Relaxed crystal structures

Ca3Al2As4 (C2/c), relaxed in HSE06:
{"group": "C2/c", "cell": {"a": 13.003, "b": 10.127, "c": 6.639, "beta": 90.88}, "sites": [["Ca", "4e", 0, 0.0993, 0.25], ["Ca", "8f", 0.1216, 0.3721, 0.9747], ["Al", "8f", 0.2039, 0.124, 0.5889], ["As", "8f", 0.1117, 0.3291, 0.4765], ["As", "8f", 0.1545, 0.0878, 0.9377]]}

Zn3Al2As4 (I-42m), relaxed in HSE06:
{"group": "I-42m", "cell": {"a": 5.748, "c": 11.713}, "sites": [["Zn", "2a", 0, 0, 0], ["Zn", "4c", 0, 0.5, 0], ["Al", "4e", 0, 0, 0.2541], ["As", "8i", 0.2472, 0.2472, 0.1289]]}

Zn3Al2As4 (Amm2), relaxed in HSE06:
{"group": "Amm2", "cell": {"a": 4.057, "b": 8.151, "c": 11.664}, "sites": [["Zn", "2a", 0, 0, 0], ["Zn", "4e", 0.5, 0.2598, 0.9866], ["Al", "2a", 0, 0, 0.2638], ["Al", "2a", 0, 0, 0.7204], ["As", "2b", 0.5, 0, 0.1318], ["As", "2b", 0.5, 0, 0.606], ["As", "4d", 0, 0.2328, 0.8589]]}

Mg3Al2Sb4 (P-3m1), relaxed in HSE06:
{"group": "P-3m1", "cell": {"a": 4.467, "c": 14.716}, "sites": [["Mg", "1a", 0, 0, 0], ["Mg", "2d", "1/3", "2/3", 0.4276], ["Al", "2d", "2/3", "1/3", 0.1955], ["Sb", "2d", "1/3", "2/3", 0.1229], ["Sb", "2d", "2/3", "1/3", 0.3719]]}

Mg3Al2Sb4 (C2/c), relaxed in HSE06:
{"group": "C2/c", "cell": {"a": 14.35, "b": 9.092, "c": 7.686, "beta": 90.89}, "sites": [["Mg", "4e", 0, 0.12, 0.25], ["Mg", "8f", 0.1646, 0.375, 1.0816], ["Al", "8f", 0.1978, 0.1273, 0.5905], ["Sb", "8f", 0.1119, 0.3546, 0.4361], ["Sb", "8f", 0.1268, 0.1032, 0.914]]}

Ca3Al2Sb4 (Pnnm), relaxed in HSE06:
{"group": "Pnnm", "cell": {"a": 6.96, "b": 16.898, "c": 4.481}, "sites": [["Ca", "2b", 0, 0, 0.5], ["Ca", "4g", 0.2291, 0.3038, 0], ["Al", "4g", 0.3646, 0.086, 0], ["Sb", "4g", 0.7433, 0.0674, 0], ["Sb", "4g", 0.2409, 0.1662, 0.5]]}

Ba3Al2Sb4 (Pnma), relaxed in HSE06:
{"group": "Pnma", "cell": {"a": 7.959, "b": 12.539, "c": 12.651}, "sites": [["Ba", "8d", 0.4151, 0.0742, 0.137], ["Ba", "4c", 0.4132, 0.25, 0.7526], ["Al", "8d", 0.94, 0.1275, 0.0392], ["Sb", "8d", 0.1667, 0.0622, 0.8879], ["Sb", "4c", 0.0952, 0.25, 0.1825], ["Sb", "4c", 0.6762, 0.25, 0.9722]]}

Ba3Al2Sb4 (C2/c), relaxed in HSE06:
{"group": "C2/c", "cell": {"a": 15.013, "b": 11.557, "c": 7.531, "beta": 88.63}, "sites": [["Ba", "4e", 0, 0.1007, 0.25], ["Ba", "8f", 0.1252, 0.3731, 0.9536], ["Al", "8f", 0.2053, 0.1218, 0.5727], ["Sb", "8f", 0.1196, 0.3205, 0.4735], ["Sb", "8f", 0.1608, 0.08, 0.9148]]}

Ba3Al2Sb4 (Pnnm), relaxed in HSE06:
{"group": "Pnnm", "cell": {"a": 7.99, "b": 17.949, "c": 4.621}, "sites": [["Ba", "2b", 0, 0, 0.5], ["Ba", "4g", 0.1872, 0.2966, 0], ["Al", "4g", 0.3793, 0.0807, 0], ["Sb", "4g", 0.7139, 0.0638, 0], ["Sb", "4g", 0.2665, 0.155, 0.5]]}

Ba3Al2Bi4 (C2/c), relaxed in HSE06:
{"group": "C2/c", "cell": {"a": 15.305, "b": 11.788, "c": 7.648, "beta": 89.06}, "sites": [["Ba", "4e", 0, 0.1001, 0.25], ["Ba", "8f", 0.1265, 0.3745, 0.9549], ["Al", "8f", 0.2056, 0.1222, 0.5714], ["Bi", "8f", 0.1169, 0.322, 0.4721], ["Bi", "8f", 0.1588, 0.0826, 0.9171]]}

Ba3Al2Sb4 (Pnnm), relaxed in r2SCAN:
{"group": "Pnnm", "cell": {"a": 7.948, "b": 18.04, "c": 4.641}, "sites": [["Ba", "2b", 0, 0, 0.5], ["Ba", "4g", 0.1926, 0.2974, 0], ["Al", "4g", 0.3774, 0.081, 0], ["Sb", "4g", 0.7139, 0.0634, 0], ["Sb", "4g", 0.2645, 0.1558, 0.5]]}

Ba3Al2Sb4 (C2/m), relaxed in HSE06:
{"group": "C2/m", "cell": {"a": 18.211, "b": 4.642, "c": 7.793, "beta": 92.43}, "sites": [["Ba", "2b", 0, 0.5, 0], ["Ba", "4i", 0.6996, 0, 0.7287], ["Al", "4i", 0.0823, 0, 0.381], ["Sb", "4i", 0.0617, 0, 0.7195], ["Sb", "4i", 0.6567, 0, 0.2765]]}

Ca3Al2Sb4 (I-42d), relaxed in HSE06:
{"group": "I-42d", "cell": {"a": 10, "c": 10.324}, "sites": [["Ca", "4a", 0, 0, 0], ["Ca", "8d", 0.5402, 0.25, 0.125], ["Al", "8d", 0.1361, 0.25, 0.125], ["Sb", "16e", 0.9541, 0.1924, 0.3192]]}

Ba3Al2Sb4 (Fdd2), relaxed in r2SCAN:
{"group": "Fdd2", "cell": {"a": 14.113, "b": 15.201, "c": 11.531}, "sites": [["Ba", "8a", 0, 0, 0.955], ["Ba", "16b", 0.4256, 0.8201, 0.1529], ["Al", "16b", 0.1682, 0.0613, 0.1516], ["Sb", "16b", 0.0598, 0.1415, 0.3337], ["Sb", "16b", 0.1401, 0.9454, 0.7182]]}

Al2Ge3As4 (P-3m1), relaxed in HSE06:
{"group": "P-3m1", "cell": {"a": 3.851, "c": 16.336}, "sites": [["Ge", "1a", 0, 0, 0], ["Ge", "2d", "2/3", "1/3", 0.3262], ["Al", "2d", "2/3", "1/3", 0.1738], ["As", "2d", "1/3", "2/3", 0.1056], ["As", "2d", "1/3", "2/3", 0.394]]}

CaAl2Ge2As4 (P-3m1), relaxed in HSE06:
{"group": "P-3m1", "cell": {"a": 3.875, "c": 16.85}, "sites": [["Ca", "1a", 0, 0, 0], ["Ge", "2d", "2/3", "1/3", 0.3275], ["Al", "2d", "2/3", "1/3", 0.1799], ["As", "2d", "1/3", "2/3", 0.1167], ["As", "2d", "1/3", "2/3", 0.3927]]}
